Relaxed point defects in Cu2CdSnSe3S (Cm)

Each is one defect in a periodic cell, named by the atoms that it adds and removes. Nearby atoms may have rearranged, and its site needn't be the most stable one. Unless it was free, the lattice is the bulk crystal's, which may come from another functional.

One interstitial N atom (Cd6Cu12NS6Se18Sn6, charge -3), loosely relaxed in r2SCAN:
49
Lattice="4.052 -8.1832 -5.6634 4.1202 -8.1832 5.6595 -8.1722 -8.1832 0.0039" pbc="T T T"
S -0.088 -12.096 -4.809
S 3.899 -8.149 -4.314
Cd 1.852 -12.078 -3.121
Cd -2.108 -16.282 -2.981
Sn -1.85 -12.352 -2.907
Sn 1.685 -8.058 -2.871
Cd 1.991 -4.145 -2.773
Sn 2.335 -16.38 -2.619
Se 1.641 -18.622 -1.377
N 4.009 -16.809 -1.403
Se 1.922 -14.101 -1.398
Se -2.018 -10.225 -1.389
Se -2.013 -6.281 -1.43
Se -2.105 -18.353 -1.273
Se 6.21 -14.12 -1.301
Se 2.086 -10.167 -1.305
Se -2.123 -14.33 -1.168
Se -6.033 -10.176 -1.194
Se 2.134 -6.139 -1.115
Cu 4.044 -18.664 -0.774
Cu 4.017 -13.92 -0.139
Cu -0.001 -10.125 -0.064
Cu -0.033 -6.25 -0.073
Cu -0.04 -14.465 -0.008
Cu 4.059 -10.254 0.032
Cu 0.006 -22.622 0.076
Cu -3.954 -10.193 0.066
Cu -3.976 -6.037 0.087
Cu -0.185 -18.383 0.192
Cu 0.14 -1.879 0.224
Cu -4.076 -14.233 0.252
Se 4.158 -16.28 0.44
S -0.083 -8.181 1.128
Se 0.081 -12.283 1.155
S -4.116 -12.18 1.213
Se 0.11 -4.112 1.198
Se 0.061 -20.506 1.31
S -0.058 -16.385 1.261
S 4.103 -12.201 1.261
Se -3.872 -8.11 1.327
Se 4.064 -8.191 1.353
Cd 2.32 -16.481 2.405
Cd -2.054 -12.457 2.69
Sn 2.143 -12.399 2.722
Sn -1.98 -16.399 2.82
Sn -6.03 -12.169 2.778
Cd 1.788 -8.217 2.93
Se 2.368 -10.516 4.375
Se -1.958 -14.424 4.452

One interstitial N atom (Cd6Cu12NS6Se18Sn6, charge -1, atomic moments summing to 1.6 μB), loosely relaxed in r2SCAN:
49
Lattice="4.052 -8.1832 -5.6634 4.1202 -8.1832 5.6595 -8.1722 -8.1832 0.0039" pbc="T T T"
S -0.172 -12.264 -4.457
S 4.01 -8.128 -4.455
Cd 1.971 -12.324 -3.103
Sn 2.034 -8.128 -2.999
Cd -2.171 -16.428 -2.853
Sn -2.027 -12.231 -2.847
Cd -2.082 -8.108 -2.776
Se 2.029 -10.202 -1.544
Se 6.168 -14.379 -1.407
Se -2.088 -5.907 -1.361
Se 1.961 -18.314 -1.295
Se -2.086 -14.279 -1.306
Se 2.017 -14.317 -1.333
Se -6.086 -10.15 -1.298
Se 2.054 -6.228 -1.257
Se -2.222 -18.5 -1.187
Se -1.885 -10.257 -1.186
Cu -0.03 -14.573 -0.071
Cu 4.12 -14.287 -0.104
Cu -0.089 -6.239 -0.101
Cu -0.032 -22.58 -0.028
Cu 3.99 -18.505 0.017
Cu -0.13 -18.312 0.02
Cu -4.015 -10.285 -0.039
Cu -4.074 -6.011 0.032
Cu -4.089 -14.099 0.084
Cu 0.042 -1.905 0.067
Cu 3.694 -10.405 0.257
Cu 0.349 -10.26 0.358
Se 4.077 -16.351 1.148
Se -3.885 -16.264 1.144
Se 0.113 -4.102 1.101
Se 0.08 -20.456 1.19
Se -0.11 -12.514 1.201
S 4.15 -12.474 1.224
Se -4.119 -8.159 1.187
S -0.197 -8.092 1.203
S 0.022 -16.422 1.267
S -4.203 -12.184 1.257
N 2.029 -10.28 1.35
Sn 2.069 -11.993 2.594
Cd 2.018 -8.389 2.643
Sn -2.073 -8.139 2.739
Sn -1.934 -16.315 2.76
Cd -2.171 -12.258 2.792
Cd 6.127 -12.294 2.786
Sn 2.04 -4.097 2.798
Se -2.001 -14.35 4.405
Se 2.063 -10.266 4.577

One interstitial N atom (Cd6Cu12NS6Se18Sn6, charge +1), loosely relaxed in r2SCAN:
49
Lattice="4.052 -8.1832 -5.6634 4.1202 -8.1832 5.6595 -8.1722 -8.1832 0.0039" pbc="T T T"
S -0.093 -12.261 -4.49
N 3.525 -7.786 -4.229
S 4.411 -9.149 -4.051
Sn -2.021 -12.266 -2.959
Cd 1.948 -12.163 -2.955
Sn 1.863 -8.004 -2.931
Cd -1.664 -16.391 -2.84
Se -2.073 -14.275 -1.357
Se 2.007 -14.295 -1.366
Se -6.017 -10.182 -1.39
Se 2.037 -10.056 -1.37
Se -1.987 -18.504 -1.256
Se 2.065 -18.312 -1.341
Se 6.087 -14.291 -1.281
Se -1.996 -10.293 -1.319
Se -2.06 -6.086 -1.321
Se 2.038 -6.037 -1.318
Cu 0.106 -2.286 -0.165
Cu -0.033 -14.389 -0.073
Cu 4.064 -10.292 -0.093
Cu -0.014 -6.301 -0.072
Cu 4.089 -18.512 -0.037
Cu 0.033 -18.206 0.029
Cu -4.1 -14.204 0.019
Cu 3.998 -14.179 -0.019
Cu -4.039 -10.377 -0.018
Cu 0.034 -10.105 0.01
Cu -4.146 -5.985 -0.037
Cu -0.236 -22.696 0.244
Se -3.845 -8.179 1.038
Se 0.09 -20.414 1.07
Se -4.011 -16.364 1.112
Se 4.03 -16.339 1.077
S 3.99 -12.226 1.136
S -0.085 -16.283 1.207
S -4.102 -12.282 1.215
Se 0.043 -12.263 1.154
S 0.029 -8.181 1.197
Se 0.083 -4.253 1.203
Cd 6.086 -12.222 2.59
Cd 1.954 -16.385 2.731
Sn -2.02 -16.303 2.743
Sn 2.096 -12.284 2.709
Cd 2.08 -8.184 2.728
Sn -1.897 -8.13 2.716
Sn -6.015 -12.306 2.759
Cd -2.063 -12.303 2.795
Se 2.113 -10.287 4.357
Se -2.13 -14.394 4.455

One interstitial N atom (Cd6Cu12NS6Se18Sn6, charge -2, atomic moments summing to 0.8 μB), loosely relaxed in r2SCAN:
49
Lattice="4.052 -8.1832 -5.6634 4.1202 -8.1832 5.6595 -8.1722 -8.1832 0.0039" pbc="T T T"
S -4.121 -16.282 -4.498
S -0.176 -12.274 -4.453
Cd 1.98 -12.22 -3.087
Sn 2.042 -8.199 -3.074
Cd -2.175 -16.437 -2.861
Sn -2.04 -12.238 -2.852
Cd -2.071 -8.106 -2.762
Se 2.035 -10.157 -1.471
Se 6.133 -14.399 -1.413
Se -2.09 -5.897 -1.365
Se 1.972 -18.307 -1.319
Se -2.09 -14.292 -1.308
Se 1.997 -14.277 -1.344
Se -6.066 -10.165 -1.317
Se 2.054 -6.273 -1.306
Se -2.221 -18.51 -1.201
Se -1.859 -10.261 -1.182
Cu -0.041 -22.554 -0.076
Cu -0.035 -14.564 -0.059
Cu 4.079 -14.24 -0.092
Cu -3.997 -10.307 -0.054
Cu -0.076 -6.242 -0.13
Cu 3.966 -18.506 0.037
Cu -0.115 -18.303 -0.02
Cu -4.069 -6.019 0.034
Cu -4.116 -14.136 0.054
Cu 0.109 -1.917 0.094
Cu 3.729 -10.366 0.342
Cu 0.276 -10.228 0.414
Se 4.036 -16.325 1.118
Se 0.13 -4.127 1.109
Se 0.073 -20.45 1.158
Se -3.876 -16.268 1.166
Se -0.14 -12.521 1.226
S -4.201 -12.214 1.234
Se -4.122 -8.178 1.181
S -0.211 -8.087 1.192
S 0.046 -16.428 1.253
S 4.155 -12.454 1.26
N 2.009 -10.266 1.349
Sn 2.047 -11.936 2.606
Sn -1.908 -16.318 2.746
Cd 2.005 -8.459 2.688
Sn -2.072 -8.109 2.733
Cd -2.184 -12.268 2.791
Cd 6.141 -12.328 2.785
Sn 2.056 -4.114 2.79
Se -1.992 -14.359 4.4
Se 2.082 -10.302 4.687

One interstitial N atom (Cd6Cu12NS6Se18Sn6, atomic moments summing to 0.8 μB), loosely relaxed in r2SCAN:
49
Lattice="4.052 -8.1832 -5.6634 4.1202 -8.1832 5.6595 -8.1722 -8.1832 0.0039" pbc="T T T"
S -0.074 -12.258 -4.475
N 3.469 -7.683 -4.261
S 4.391 -9.053 -4.122
Cd 2 -12.157 -2.97
Cd -1.744 -16.418 -2.856
Sn -1.999 -12.276 -2.935
Sn 1.874 -7.983 -2.946
Se 2.012 -14.296 -1.368
Se -6.002 -10.211 -1.407
Se 2.062 -10.051 -1.381
Se 2.068 -18.321 -1.332
Se -2.08 -14.288 -1.348
Se 6.089 -14.291 -1.301
Se -1.986 -10.295 -1.305
Se -2.072 -6.089 -1.316
Se 2.005 -6.037 -1.306
Se -1.96 -18.52 -1.224
Cu 0.117 -2.271 -0.17
Cu -0.036 -14.383 -0.079
Cu 4.079 -10.294 -0.082
Cu -0.036 -6.365 -0.065
Cu 4.096 -18.511 -0.037
Cu -4.124 -14.191 0.016
Cu 4.01 -14.175 -0.018
Cu -4.039 -10.378 -0.012
Cu 0.058 -10.15 -0.013
Cu -4.156 -5.991 -0.021
Cu 0.061 -18.209 0.05
Cu -0.215 -22.617 0.191
Se 0.131 -20.403 1.103
Se -4.01 -16.356 1.12
Se 4.01 -16.341 1.092
S 3.99 -12.229 1.145
Se -3.856 -8.185 1.063
S -0.088 -16.281 1.202
S -4.12 -12.279 1.232
Se 0.047 -12.283 1.168
S 0.028 -8.242 1.201
Se 0.091 -4.279 1.16
Cd 6.103 -12.242 2.58
Cd 1.937 -16.386 2.739
Sn 2.097 -12.278 2.726
Cd 2.072 -8.187 2.731
Sn -1.896 -8.139 2.719
Sn -2.013 -16.32 2.751
Sn -6.062 -12.291 2.763
Cd -2.075 -12.304 2.793
Se -2.125 -14.394 4.449
Se 2.126 -10.284 4.364
